Relaxed point defects in MoTeSe (P-6m2)

Each is one defect in a periodic cell, named by the atoms that it adds and removes. Nearby atoms may have rearranged, and its site needn't be the most stable one. Unless it was free, the lattice is the bulk crystal's, which may come from another functional.

One Se vacancy (Mo18Se17Te18, charge -1, atomic moments summing to 0.9 μB), loosely relaxed in r2SCAN+rVV10:
53
Lattice="10.2553 0 0 5.1277 8.8814 0 0 0 13.6456" pbc="T T T"
Mo 1.707 2.957 0.004
Mo 5.126 2.956 0.006
Mo 8.546 2.955 0.003
Mo 6.836 5.919 0.004
Mo 10.257 5.914 0.006
Mo 13.671 5.918 0.005
Mo 8.543 8.875 0.004
Mo 11.966 8.878 0.004
Te 3.42 1.973 1.847
Te 6.841 1.974 1.846
Te 10.26 1.965 1.844
Te 5.131 4.937 1.848
Te 8.549 4.934 1.847
Te 6.834 7.9 1.846
Te 10.26 7.895 1.846
Te 13.684 7.9 1.845
Te 11.97 4.933 1.851
Se 6.88 0.021 5.176
Se 8.561 2.898 5.179
Se 11.931 2.908 5.187
Se 5.129 2.957 5.196
Se 10.261 5.919 5.183
Se 6.823 5.962 5.195
Se 13.702 5.989 5.205
Se 8.513 8.88 5.188
Mo 10.228 1.948 6.836
Mo 3.406 1.964 6.798
Mo 6.857 1.963 6.809
Mo 5.14 4.946 6.798
Mo 8.553 4.918 6.798
Mo 11.971 4.933 6.797
Mo 10.266 7.908 6.799
Mo 6.891 7.872 6.873
Mo 13.655 7.954 6.858
Se 5.123 2.963 8.412
Se 8.562 2.957 8.438
Se 11.952 2.952 8.427
Se 6.852 5.886 8.444
Se 10.264 5.916 8.402
Se 13.674 5.932 8.426
Se 5.146 8.861 8.412
Se 3.447 0.006 8.453
Se 6.829 0 8.456
Te 3.422 1.975 11.808
Te 6.838 1.977 11.807
Te 10.259 1.977 11.801
Te 5.13 4.935 11.808
Te 8.552 4.936 11.808
Te 11.969 4.935 11.803
Te 6.844 7.893 11.8
Te 10.26 7.893 11.808
Te 13.674 7.894 11.8
Mo 5.128 8.875 13.637

One Te vacancy (Mo18Se18Te17, charge -2), loosely relaxed in r2SCAN+rVV10:
53
Lattice="10.2553 0 0 5.1277 8.8814 0 0 0 13.6456" pbc="T T T"
Mo 6.854 0.018 0.014
Mo 5.116 2.951 0.036
Mo 6.83 5.926 0.041
Mo 10.212 5.896 0.007
Mo 13.664 5.922 0.041
Mo 8.527 8.875 0.003
Te 3.329 1.949 1.849
Te 6.938 1.993 1.828
Te 11.897 4.815 1.816
Te 10.265 7.891 1.836
Te 13.749 7.996 1.825
Te 5.107 4.929 1.877
Te 8.577 4.859 1.856
Te 6.808 7.98 1.865
Se 3.416 0.004 5.2
Se 6.843 0.003 5.198
Se 10.254 0.013 5.206
Se 5.128 2.96 5.202
Se 8.555 2.957 5.205
Se 11.96 2.958 5.207
Se 6.837 5.925 5.2
Se 10.256 5.922 5.199
Se 13.671 5.924 5.199
Mo 3.424 1.974 6.819
Mo 6.845 1.977 6.818
Mo 10.262 1.979 6.833
Mo 5.13 4.942 6.815
Mo 8.55 4.94 6.816
Mo 11.972 4.939 6.819
Mo 6.841 7.905 6.818
Mo 10.259 7.905 6.813
Mo 13.68 7.899 6.818
Se 3.421 0 8.435
Se 6.837 0 8.433
Se 1.718 2.966 8.439
Se 5.128 2.964 8.434
Se 8.54 2.968 8.437
Se 6.834 5.925 8.43
Se 10.255 5.926 8.431
Se 13.674 5.924 8.438
Se 5.127 8.879 8.439
Te 10.222 1.982 11.674
Te 3.397 1.988 11.83
Te 6.83 1.99 11.812
Te 8.508 4.951 11.794
Te 6.819 7.886 11.811
Te 10.271 7.89 11.827
Te 13.705 7.907 11.842
Te 5.104 4.931 11.861
Te 11.964 4.885 11.863
Mo 0.073 0.127 13.594
Mo 11.837 2.805 13.615
Mo 8.608 2.974 13.563

One Mo vacancy (Mo17Se18Te18, charge -2), loosely relaxed in r2SCAN+rVV10:
53
Lattice="10.2553 0 0 5.1277 8.8814 0 0 0 13.6456" pbc="T T T"
Te 13.929 8.037 1.637
Te 3.296 1.911 1.729
Te 10.156 2.028 1.813
Te 6.815 7.792 1.772
Te 6.803 1.987 1.856
Te 5.12 4.889 1.86
Te 8.592 4.967 1.915
Te 11.977 5.002 1.909
Te 10.313 7.88 1.921
Se 6.84 0.003 5.2
Se 10.256 0.005 5.194
Se 5.116 2.954 5.194
Se 8.543 2.958 5.194
Se 11.955 2.96 5.192
Se 6.83 5.919 5.194
Se 10.249 5.925 5.205
Se 13.677 5.93 5.195
Se 8.54 8.878 5.192
Mo 3.409 1.972 6.821
Mo 6.829 1.977 6.821
Mo 10.252 1.977 6.825
Mo 5.124 4.93 6.822
Mo 8.537 4.932 6.822
Mo 11.967 4.937 6.818
Mo 6.835 7.897 6.818
Mo 10.256 7.903 6.825
Mo 13.681 7.903 6.821
Se 0.002 0.003 8.45
Se 6.844 0.002 8.449
Se 5.114 2.957 8.45
Se 8.538 2.96 8.45
Se 6.83 5.924 8.449
Se 10.253 5.918 8.438
Se 13.675 5.926 8.443
Se 11.957 2.962 8.451
Se 8.538 8.879 8.451
Te 8.591 4.968 11.722
Te 11.975 4.999 11.733
Te 10.316 7.881 11.718
Te 6.803 1.984 11.786
Te 10.156 2.023 11.841
Te 5.121 4.886 11.779
Te 3.296 1.911 11.912
Te 6.822 7.79 11.853
Te 13.933 8.035 12.005
Mo 6.773 0.032 13.644
Mo 5.115 2.947 13.643
Mo 8.406 3.071 13.644
Mo 11.835 3.128 13.644
Mo 6.858 5.735 13.641
Mo 3.427 5.84 13.643
Mo 10.312 5.968 13.642
Mo 8.641 8.698 13.642

One interstitial Se atom (Mo18Se19Te18, charge -2), relaxed in r2SCAN+rVV10:
55
Lattice="10.2553 0 0 5.1277 8.8814 0 0 0 13.6456" pbc="T T T"
Te 3.5 2.011 1.632
Te 10.19 2.013 1.636
Te 6.847 7.814 1.64
Te 6.85 1.997 1.676
Te 5.163 4.92 1.678
Te 8.533 4.92 1.673
Te 11.971 4.914 1.719
Te 10.251 7.896 1.717
Te 13.683 7.891 1.709
Se 1.713 0.986 3.559
Se 5.115 2.959 5.323
Se 8.559 2.955 5.324
Se 6.835 5.944 5.323
Se 11.964 3.01 5.391
Se 10.27 5.936 5.357
Se 13.647 5.94 5.362
Se 8.59 8.862 5.392
Se 11.958 8.858 5.367
Se 15.326 8.856 5.397
Mo 6.838 1.984 6.938
Mo 5.127 4.943 6.937
Mo 8.546 4.938 6.938
Mo 3.429 1.983 6.981
Mo 10.25 1.976 6.982
Mo 11.956 4.971 7.034
Mo 6.834 7.903 6.978
Mo 10.276 7.876 7.042
Mo 13.651 7.89 7.043
Se 0.004 0.005 8.611
Se 3.412 0.005 8.604
Se 6.832 0.037 8.613
Se 5.147 2.98 8.563
Se 8.528 2.974 8.566
Se 11.962 2.963 8.599
Se 3.438 5.91 8.616
Se 6.834 5.912 8.56
Se 10.223 5.905 8.613
Te 6.844 1.948 11.606
Te 5.12 4.94 11.606
Te 8.576 4.947 11.605
Te 3.426 1.97 11.664
Te 10.267 1.966 11.666
Te 11.975 4.935 11.688
Te 6.845 7.896 11.665
Te 10.275 7.884 11.677
Te 13.659 7.874 11.694
Mo 5.179 2.98 13.425
Mo 8.508 2.985 13.417
Mo 6.846 5.864 13.42
Mo 6.827 0.004 13.518
Mo 1.713 2.95 13.5
Mo 3.428 5.892 13.521
Mo 10.255 5.91 13.516
Mo 5.126 8.87 13.502
Mo 8.555 8.873 13.497

One interstitial Se atom (Mo18Se19Te18, charge -1, atomic moments summing to 0.8 μB), relaxed in r2SCAN+rVV10:
55
Lattice="10.2553 0 0 5.1277 8.8814 0 0 0 13.6456" pbc="T T T"
Te 3.586 1.997 1.626
Te 10.307 1.971 1.65
Te 6.927 7.775 1.637
Te 6.913 1.981 1.687
Te 5.223 4.909 1.682
Te 8.602 4.906 1.697
Te 12.039 4.907 1.727
Te 10.319 7.88 1.719
Te 13.747 7.876 1.723
Se 1.661 1 3.549
Se 5.056 2.977 5.316
Se 8.499 2.969 5.321
Se 10.209 5.948 5.341
Se 6.771 5.952 5.315
Se 11.902 8.875 5.35
Se 3.354 0.022 5.366
Se 11.88 3.053 5.397
Se 13.589 5.949 5.361
Se 15.228 8.863 5.415
Mo 6.776 1.994 6.933
Mo 5.072 4.953 6.935
Mo 8.487 4.958 6.932
Mo 3.352 2.016 6.964
Mo 10.182 1.994 6.986
Mo 11.893 4.995 7.03
Mo 6.753 7.911 6.966
Mo 10.2 7.901 6.994
Mo 13.573 7.895 7.037
Se 3.342 0.024 8.57
Se 6.747 0.042 8.601
Se 10.185 0.013 8.61
Se 5.08 2.985 8.557
Se 8.465 2.991 8.564
Se 11.897 2.988 8.6
Se 6.779 5.928 8.555
Se 10.163 5.946 8.6
Se 13.639 5.917 8.617
Te 6.924 1.939 11.627
Te 5.179 4.93 11.614
Te 8.643 4.914 11.621
Te 10.337 1.947 11.686
Te 3.499 1.958 11.663
Te 12.035 4.919 11.684
Te 6.911 7.872 11.67
Te 10.338 7.868 11.686
Te 13.725 7.866 11.688
Mo 5.245 2.967 13.434
Mo 6.916 5.839 13.431
Mo 1.801 2.944 13.506
Mo 8.589 2.968 13.455
Mo 3.483 5.889 13.522
Mo 10.32 5.884 13.525
Mo 5.194 8.833 13.512
Mo 8.619 8.86 13.499
Mo 12.029 8.869 13.526

One interstitial Te atom (Mo18Se18Te19, charge -2), loosely relaxed in r2SCAN+rVV10:
55
Lattice="10.2553 0 0 5.1277 8.8814 0 0 0 13.6456" pbc="T T T"
Te 3.513 2.018 1.539
Te 10.166 2.019 1.548
Te 6.85 1.998 1.647
Te 5.164 4.916 1.647
Te 8.528 4.916 1.635
Te 6.843 7.787 1.556
Te 11.968 4.904 1.686
Te 10.242 7.895 1.681
Te 13.685 7.889 1.673
Te 1.714 0.99 3.578
Se 5.11 2.958 5.36
Se 8.57 2.954 5.36
Se 10.278 5.942 5.398
Se 13.646 5.946 5.4
Se 6.839 5.956 5.358
Se 11.958 8.856 5.408
Se 11.967 3.041 5.471
Se 15.307 8.847 5.475
Se 8.618 8.852 5.471
Mo 3.44 1.99 7.041
Mo 6.842 1.989 6.971
Mo 10.243 1.984 7.043
Mo 5.131 4.947 6.967
Mo 8.549 4.941 6.971
Mo 6.839 7.896 7.038
Mo 11.958 4.993 7.088
Mo 10.293 7.868 7.1
Mo 13.64 7.884 7.095
Se 5.158 2.989 8.603
Se 8.524 2.981 8.607
Se 11.964 2.976 8.648
Se 6.838 5.906 8.599
Se 3.424 0.003 8.657
Se 6.838 0.046 8.659
Se 10.254 0.002 8.66
Se 3.449 5.911 8.657
Se 10.22 5.902 8.66
Te 6.84 1.942 11.56
Te 3.432 1.973 11.617
Te 10.252 1.968 11.613
Te 5.114 4.937 11.561
Te 8.578 4.948 11.562
Te 11.97 4.94 11.636
Te 6.84 7.882 11.613
Te 10.279 7.878 11.634
Te 13.644 7.867 11.649
Mo 5.197 2.988 13.377
Mo 8.487 2.991 13.365
Mo 11.962 2.962 13.438
Mo 6.842 5.844 13.369
Mo 8.559 8.861 13.435
Mo 15.368 8.86 13.441
Mo 6.823 0.006 13.485
Mo 3.425 5.883 13.485
Mo 10.257 5.906 13.48

One interstitial Te atom (Mo18Se18Te19, charge -1, atomic moments summing to 0.8 μB), loosely relaxed in r2SCAN+rVV10:
55
Lattice="10.2553 0 0 5.1277 8.8814 0 0 0 13.6456" pbc="T T T"
Te 3.575 2.017 1.539
Te 10.248 1.997 1.56
Te 5.197 4.913 1.647
Te 6.897 7.757 1.552
Te 6.885 1.993 1.652
Te 8.569 4.911 1.655
Te 12.008 4.91 1.691
Te 10.282 7.89 1.685
Te 13.72 7.882 1.683
Te 1.681 0.986 3.575
Se 5.081 2.969 5.354
Se 8.533 2.962 5.359
Se 10.242 5.945 5.383
Se 13.614 5.946 5.4
Se 6.801 5.954 5.352
Se 8.541 8.878 5.449
Se 11.928 8.864 5.393
Se 11.91 3.06 5.465
Se 15.237 8.844 5.493
Mo 3.39 2.014 7.021
Mo 6.805 1.988 6.968
Mo 10.203 1.989 7.043
Mo 5.102 4.95 6.97
Mo 8.515 4.954 6.967
Mo 6.781 7.894 7.027
Mo 11.921 5.002 7.082
Mo 10.244 7.884 7.056
Mo 13.586 7.882 7.094
Se 3.377 0.016 8.623
Se 5.119 2.987 8.597
Se 8.487 2.991 8.601
Se 11.926 2.987 8.647
Se 6.809 5.914 8.6
Se 10.193 5.932 8.649
Se 6.778 0.044 8.651
Se 10.206 0.003 8.662
Se 3.415 5.907 8.659
Te 6.894 1.942 11.575
Te 3.475 1.968 11.614
Te 10.304 1.955 11.641
Te 5.144 4.937 11.561
Te 8.617 4.925 11.571
Te 12.002 4.935 11.64
Te 6.879 7.871 11.618
Te 10.315 7.87 11.645
Te 13.685 7.869 11.65
Mo 1.771 2.964 13.448
Mo 5.235 2.988 13.377
Mo 8.546 2.981 13.4
Mo 6.884 5.826 13.373
Mo 8.599 8.86 13.44
Mo 3.456 5.889 13.485
Mo 10.292 5.896 13.489
Mo 5.158 8.836 13.456
Mo 11.993 8.879 13.491

One interstitial Mo atom (Mo19Se18Te18, charge +4), relaxed in r2SCAN+rVV10:
55
Lattice="10.2553 0 0 5.1277 8.8814 0 0 0 13.6456" pbc="T T T"
Mo 5.137 2.955 0.001
Mo 8.566 2.983 0.022
Mo 6.867 5.929 0.024
Te 3.408 1.985 1.795
Te 6.854 1.975 1.836
Te 10.351 1.99 1.826
Te 5.13 4.951 1.833
Te 13.698 7.915 1.835
Te 6.891 7.972 1.828
Te 8.576 4.955 1.88
Te 11.979 4.973 1.863
Te 10.288 7.905 1.872
Mo 1.947 1.132 3.767
Se 5.11 2.939 5.182
Se 8.502 2.941 5.193
Se 11.835 3.031 5.248
Se 6.805 5.872 5.196
Se 10.224 5.9 5.195
Se 13.657 5.915 5.193
Se 8.526 8.723 5.25
Se 5.124 8.855 5.204
Se 11.956 8.859 5.194
Mo 3.358 1.931 6.742
Mo 6.809 1.952 6.809
Mo 10.187 1.964 6.848
Mo 5.099 4.905 6.811
Mo 8.517 4.907 6.823
Mo 11.941 4.97 6.818
Mo 10.277 7.852 6.817
Mo 13.651 7.874 6.811
Mo 6.802 7.817 6.857
Se 5.056 2.909 8.402
Se 11.94 2.946 8.422
Se 13.655 5.908 8.445
Se 8.528 8.855 8.425
Se 11.951 8.861 8.443
Se 8.496 2.937 8.456
Se 6.8 5.863 8.461
Se 10.234 5.903 8.456
Se 15.354 8.853 8.455
Te 11.983 4.989 11.738
Te 10.3 7.899 11.736
Te 3.454 1.997 11.767
Te 6.868 2.003 11.813
Te 10.277 2.008 11.799
Te 8.555 4.946 11.802
Te 5.163 4.95 11.82
Te 6.874 7.902 11.802
Te 13.7 7.919 11.791
Mo 0.016 0.013 13.629
Mo 6.828 0.001 13.634
Mo 12.006 3.058 13.6
Mo 10.263 5.938 13.64
Mo 13.668 5.93 13.633
Mo 8.654 8.875 13.602

One interstitial Mo atom (Mo19Se18Te18, charge +2), relaxed in r2SCAN+rVV10:
55
Lattice="10.2553 0 0 5.1277 8.8814 0 0 0 13.6456" pbc="T T T"
Mo 1.68 0.959 0.017
Mo 5.16 2.988 0.016
Mo 8.514 3.029 0.016
Mo 11.95 3.392 0.017
Mo 6.872 5.868 0.018
Mo 10.269 5.933 0.016
Mo 13.602 5.981 0.017
Mo 8.918 8.644 0.015
Mo 14.983 8.636 0.017
Mo 11.98 8.778 0.015
Te 3.458 2.001 1.842
Te 6.842 1.951 1.828
Te 5.11 4.955 1.842
Te 10.201 2.012 1.861
Te 8.566 4.95 1.903
Te 6.841 7.831 1.875
Te 11.958 5.036 2.023
Te 10.336 7.843 2.03
Te 13.6 7.853 2.057
Se 0.004 0.005 5.219
Se 3.418 0.004 5.217
Se 6.838 0.008 5.227
Se 1.711 2.959 5.218
Se 5.131 2.962 5.213
Se 8.546 2.961 5.216
Se 3.424 5.919 5.225
Se 6.838 5.92 5.214
Se 10.252 5.92 5.227
Mo 3.424 1.979 6.837
Mo 6.839 1.984 6.837
Mo 10.257 1.979 6.838
Mo 5.136 4.933 6.836
Mo 8.544 4.934 6.837
Mo 11.969 4.933 6.837
Mo 6.841 7.896 6.835
Mo 10.256 7.901 6.837
Mo 13.68 7.9 6.837
Se 6.838 0.007 8.449
Se 3.425 5.919 8.447
Se 10.252 5.919 8.447
Se 0.005 0.002 8.454
Se 3.418 0.004 8.455
Se 1.711 2.958 8.457
Se 5.13 2.963 8.461
Se 8.545 2.962 8.46
Se 6.837 5.921 8.457
Te 10.338 7.843 11.648
Te 13.601 7.854 11.62
Te 11.958 5.038 11.655
Te 3.458 2.002 11.835
Te 6.841 1.953 11.849
Te 10.2 2.012 11.816
Te 5.11 4.957 11.839
Te 8.564 4.951 11.776
Te 6.842 7.831 11.808

One interstitial Mo atom (Mo19Se18Te18, charge +3, atomic moments summing to 2.8 μB), loosely relaxed in r2SCAN+rVV10:
55
Lattice="10.2553 0 0 5.1277 8.8814 0 0 0 13.6456" pbc="T T T"
Te 10.264 1.973 1.746
Te 6.845 7.897 1.749
Te 3.427 1.976 1.758
Te 6.846 1.981 1.801
Te 5.14 4.933 1.809
Te 8.561 4.939 1.84
Te 11.976 4.951 1.797
Te 10.276 7.894 1.797
Te 13.681 7.896 1.801
Mo 1.708 0.986 3.638
Se 5.125 2.959 5.241
Se 8.533 2.957 5.236
Se 6.828 5.91 5.236
Se 10.247 5.917 5.221
Se 13.665 5.919 5.232
Se 11.957 8.875 5.235
Se 11.962 2.977 5.276
Se 8.559 8.87 5.279
Se 15.36 8.866 5.277
Mo 3.434 1.982 6.886
Mo 6.833 1.969 6.86
Mo 10.233 1.984 6.88
Mo 5.12 4.934 6.859
Mo 8.546 4.933 6.854
Mo 11.955 4.963 6.852
Mo 6.835 7.871 6.881
Mo 10.274 7.872 6.854
Mo 13.644 7.878 6.856
Se 5.134 2.965 8.492
Se 8.532 2.963 8.487
Se 11.957 2.976 8.485
Se 6.833 5.905 8.487
Se 10.255 5.918 8.483
Se 13.658 5.919 8.484
Se 8.556 8.867 8.487
Se 11.956 8.871 8.484
Se 15.363 8.869 8.483
Te 3.436 1.983 11.747
Te 13.674 7.893 11.739
Te 6.849 1.988 11.765
Te 10.254 1.985 11.756
Te 5.149 4.935 11.764
Te 8.551 4.937 11.752
Te 11.975 4.953 11.756
Te 6.85 7.883 11.755
Te 10.278 7.891 11.753
Mo 6.852 0.002 13.601
Mo 5.137 2.964 13.603
Mo 8.54 2.988 13.608
Mo 11.975 2.986 13.58
Mo 3.435 5.926 13.603
Mo 6.858 5.894 13.61
Mo 10.244 5.913 13.608
Mo 8.578 8.872 13.579
Mo 15.363 8.864 13.575

One interstitial Mo atom (Mo19Se18Te18, charge +1, atomic moments summing to 0.8 μB), relaxed in r2SCAN+rVV10:
55
Lattice="10.2553 0 0 5.1277 8.8814 0 0 0 13.6456" pbc="T T T"
Mo 1.672 0.955 0.016
Mo 5.171 2.993 0.015
Mo 8.505 3.028 0.015
Mo 11.945 3.391 0.016
Mo 6.868 5.856 0.017
Mo 10.302 5.951 0.015
Mo 13.598 5.97 0.016
Mo 8.915 8.64 0.015
Mo 14.971 8.632 0.016
Mo 11.969 8.784 0.016
Te 3.458 1.999 1.827
Te 6.841 1.961 1.843
Te 10.196 2.01 1.849
Te 5.116 4.947 1.855
Te 8.568 4.95 1.895
Te 6.838 7.826 1.858
Te 11.965 5.035 2.019
Te 10.342 7.849 2.027
Te 13.588 7.847 2.051
Se 0.005 0.006 5.219
Se 3.418 0.005 5.216
Se 6.839 0.009 5.227
Se 1.711 2.959 5.218
Se 5.13 2.962 5.212
Se 8.547 2.962 5.215
Se 3.425 5.921 5.225
Se 6.838 5.921 5.214
Se 10.252 5.921 5.226
Mo 3.424 1.979 6.837
Mo 6.839 1.985 6.838
Mo 10.257 1.98 6.839
Mo 5.136 4.933 6.837
Mo 8.544 4.935 6.837
Mo 11.969 4.934 6.837
Mo 6.842 7.896 6.836
Mo 10.256 7.902 6.838
Mo 13.681 7.901 6.838
Se 3.426 5.92 8.448
Se 10.253 5.92 8.449
Se 0.006 0.004 8.456
Se 3.417 0.005 8.457
Se 6.839 0.008 8.451
Se 1.712 2.96 8.459
Se 5.129 2.964 8.462
Se 8.546 2.964 8.462
Se 6.838 5.924 8.459
Te 13.589 7.848 11.627
Te 11.965 5.036 11.658
Te 10.343 7.848 11.651
Te 3.457 2 11.848
Te 6.841 1.96 11.83
Te 10.197 2.009 11.827
Te 5.117 4.95 11.825
Te 8.566 4.951 11.782
Te 6.837 7.825 11.821

Se in place of one Mo atom (Mo17Se19Te18, charge +2), relaxed in r2SCAN+rVV10:
54
Lattice="10.2553 0 0 5.1277 8.8814 0 0 0 13.6456" pbc="T T T"
Mo 11.899 3.033 0.044
Mo 8.391 3.098 0.031
Mo 6.871 5.717 0.031
Mo 8.587 8.794 0.038
Se 0.779 0.462 0.203
Te 13.784 7.96 1.393
Te 6.787 1.929 1.841
Te 5.059 4.909 1.843
Te 3.373 1.949 1.861
Te 11.957 4.983 1.886
Te 10.287 7.875 1.894
Te 10.126 2.207 2.031
Te 8.581 4.964 1.978
Te 6.965 7.677 2.02
Se 0.002 0.001 5.195
Se 3.428 0.007 5.2
Se 1.72 2.966 5.199
Se 5.133 2.965 5.197
Se 8.549 2.961 5.206
Se 3.427 5.936 5.196
Se 6.836 5.921 5.204
Se 10.269 5.93 5.203
Se 11.981 8.88 5.198
Mo 3.428 1.98 6.815
Mo 6.843 1.977 6.816
Mo 10.268 1.976 6.814
Mo 5.131 4.938 6.818
Mo 8.557 4.942 6.814
Mo 11.98 4.94 6.817
Mo 6.843 7.904 6.814
Mo 10.269 7.904 6.819
Mo 13.687 7.903 6.826
Se 0.012 0.005 8.442
Se 3.421 0.006 8.435
Se 6.846 0.004 8.443
Se 1.72 2.961 8.435
Se 5.131 2.961 8.437
Se 8.554 2.963 8.431
Se 3.427 5.926 8.443
Se 6.844 5.925 8.431
Se 10.265 5.924 8.431
Te 8.544 4.945 11.723
Te 11.886 4.881 11.707
Te 13.574 7.832 11.75
Te 10.173 7.865 11.691
Te 3.338 1.933 11.846
Te 6.795 1.985 11.766
Te 10.1 2.057 11.807
Te 5.115 4.888 11.762
Te 6.819 7.73 11.813
Mo 6.669 0.017 13.569
Mo 5.112 2.948 13.638
Mo 3.353 5.765 13.565
Mo 10.234 5.923 13.639

Se in place of one Mo atom (Mo17Se19Te18, charge -2), loosely relaxed in r2SCAN+rVV10:
54
Lattice="10.2553 0 0 5.1277 8.8814 0 0 0 13.6456" pbc="T T T"
Mo 8.494 2.931 -0.001
Mo 5.106 2.996 -0.001
Mo 13.555 5.883 0.001
Mo 8.718 8.775 0.002
Te 3.345 1.963 1.76
Te 8.573 4.906 1.802
Te 5.121 4.966 1.841
Te 6.788 2.029 1.859
Te 10.225 1.975 1.858
Te 11.947 4.935 1.928
Te 10.312 7.878 1.943
Te 13.538 7.918 1.905
Te 7.039 7.881 1.976
Se 0.007 0.005 5.203
Se 3.428 0.007 5.204
Se 6.843 0.006 5.207
Se 5.128 2.968 5.192
Se 8.556 2.96 5.191
Se 11.961 2.959 5.194
Se 3.423 5.926 5.199
Se 6.84 5.916 5.198
Se 10.257 5.924 5.203
Mo 3.424 1.983 6.823
Mo 6.84 1.988 6.821
Mo 10.257 1.98 6.828
Mo 5.132 4.935 6.824
Mo 8.546 4.928 6.824
Mo 11.971 4.931 6.821
Mo 6.847 7.894 6.822
Mo 10.26 7.902 6.829
Mo 13.683 7.9 6.825
Se 0.008 0.001 8.447
Se 3.422 0.007 8.447
Se 6.846 0.01 8.446
Se 3.422 5.923 8.446
Se 6.839 5.918 8.447
Se 10.258 5.916 8.445
Se 1.71 2.962 8.454
Se 5.13 2.967 8.455
Se 8.547 2.961 8.458
Te 11.949 4.94 11.715
Te 7.039 7.884 11.664
Te 10.307 7.88 11.701
Te 13.535 7.914 11.742
Te 6.788 2.03 11.78
Te 10.225 1.978 11.787
Te 8.574 4.905 11.839
Te 5.122 4.967 11.809
Te 3.346 1.96 11.885
Mo 6.695 0.071 13.643
Mo 11.875 3.096 13.643
Mo 6.895 5.973 13.644
Mo 10.335 5.95 13.644
Se 5.192 7.978 13.643

Se in place of one Mo atom (Mo17Se19Te18, charge +1, atomic moments summing to 0.8 μB), relaxed in r2SCAN+rVV10:
54
Lattice="10.2553 0 0 5.1277 8.8814 0 0 0 13.6456" pbc="T T T"
Mo 5.083 2.927 -0.001
Mo 11.884 3.037 0.039
Mo 8.444 3.054 0.03
Mo 6.86 5.783 0.027
Mo 8.583 8.78 0.034
Se 0.781 0.464 0.164
Te 13.797 7.965 1.409
Te 6.791 1.936 1.835
Te 5.07 4.905 1.836
Te 3.357 1.941 1.857
Te 8.581 4.962 1.93
Te 11.96 4.979 1.893
Te 10.283 7.88 1.901
Te 10.139 2.182 2.024
Te 6.951 7.699 2.01
Se 0 0.001 5.197
Se 3.425 0.006 5.202
Se 1.717 2.965 5.201
Se 5.13 2.963 5.196
Se 8.546 2.962 5.203
Se 6.835 5.921 5.202
Se 10.265 5.929 5.203
Se 13.679 5.933 5.195
Se 11.977 8.879 5.197
Mo 3.425 1.979 6.819
Mo 6.84 1.976 6.817
Mo 10.263 1.977 6.817
Mo 5.13 4.937 6.818
Mo 8.554 4.941 6.815
Mo 11.976 4.94 6.818
Mo 6.84 7.902 6.816
Mo 10.265 7.903 6.822
Mo 13.683 7.9 6.826
Se 0.008 0.005 8.443
Se 3.418 0.004 8.439
Se 6.844 0.005 8.444
Se 1.715 2.961 8.438
Se 5.13 2.96 8.441
Se 8.549 2.964 8.434
Se 3.426 5.924 8.443
Se 6.841 5.924 8.435
Se 10.261 5.922 8.435
Te 11.903 4.899 11.714
Te 13.546 7.815 11.722
Te 10.193 7.871 11.696
Te 3.33 1.929 11.842
Te 6.793 1.982 11.794
Te 10.116 2.066 11.783
Te 5.112 4.883 11.79
Te 8.554 4.948 11.764
Te 6.832 7.74 11.788
Mo 6.685 0.005 13.584
Mo 3.356 5.784 13.583
Mo 10.259 5.938 13.641

Se in place of one Mo atom (Mo17Se19Te18, charge -1, atomic moments summing to 0.8 μB), relaxed in r2SCAN+rVV10:
54
Lattice="10.2553 0 0 5.1277 8.8814 0 0 0 13.6456" pbc="T T T"
Mo 8.494 2.948 0
Mo 5.095 2.969 -0.001
Mo 6.891 5.95 -0.001
Mo 13.577 5.902 0.002
Mo 10.318 5.967 -0.001
Se 5.191 7.994 0.002
Mo 8.735 8.794 0.001
Te 3.338 1.96 1.776
Te 6.793 2.01 1.847
Te 8.575 4.911 1.816
Te 5.116 4.953 1.833
Te 10.223 1.986 1.858
Te 11.95 4.944 1.908
Te 13.543 7.916 1.921
Te 7.039 7.867 1.974
Te 10.302 7.883 1.959
Se 0.007 0.005 5.203
Se 3.426 0.008 5.206
Se 6.844 0.007 5.205
Se 5.128 2.969 5.195
Se 8.556 2.962 5.194
Se 11.961 2.962 5.195
Se 3.424 5.927 5.2
Se 6.841 5.918 5.2
Se 10.258 5.925 5.203
Mo 3.422 1.985 6.823
Mo 6.841 1.987 6.821
Mo 10.26 1.981 6.827
Mo 5.132 4.937 6.824
Mo 8.55 4.933 6.824
Mo 11.971 4.935 6.821
Mo 6.845 7.896 6.822
Mo 10.262 7.902 6.826
Mo 13.683 7.9 6.824
Se 0.008 0.002 8.447
Se 3.423 0.007 8.444
Se 6.846 0.01 8.443
Se 3.422 5.924 8.446
Se 6.841 5.919 8.446
Se 10.26 5.919 8.444
Se 1.711 2.964 8.451
Se 5.13 2.967 8.451
Se 8.55 2.962 8.453
Te 11.952 4.952 11.736
Te 7.037 7.869 11.67
Te 10.297 7.886 11.687
Te 13.543 7.915 11.731
Te 6.795 2.011 11.795
Te 10.225 1.995 11.781
Te 8.576 4.91 11.827
Te 5.115 4.954 11.816
Te 3.339 1.959 11.866
Mo 6.683 0.043 13.644
Mo 11.879 3.08 13.642
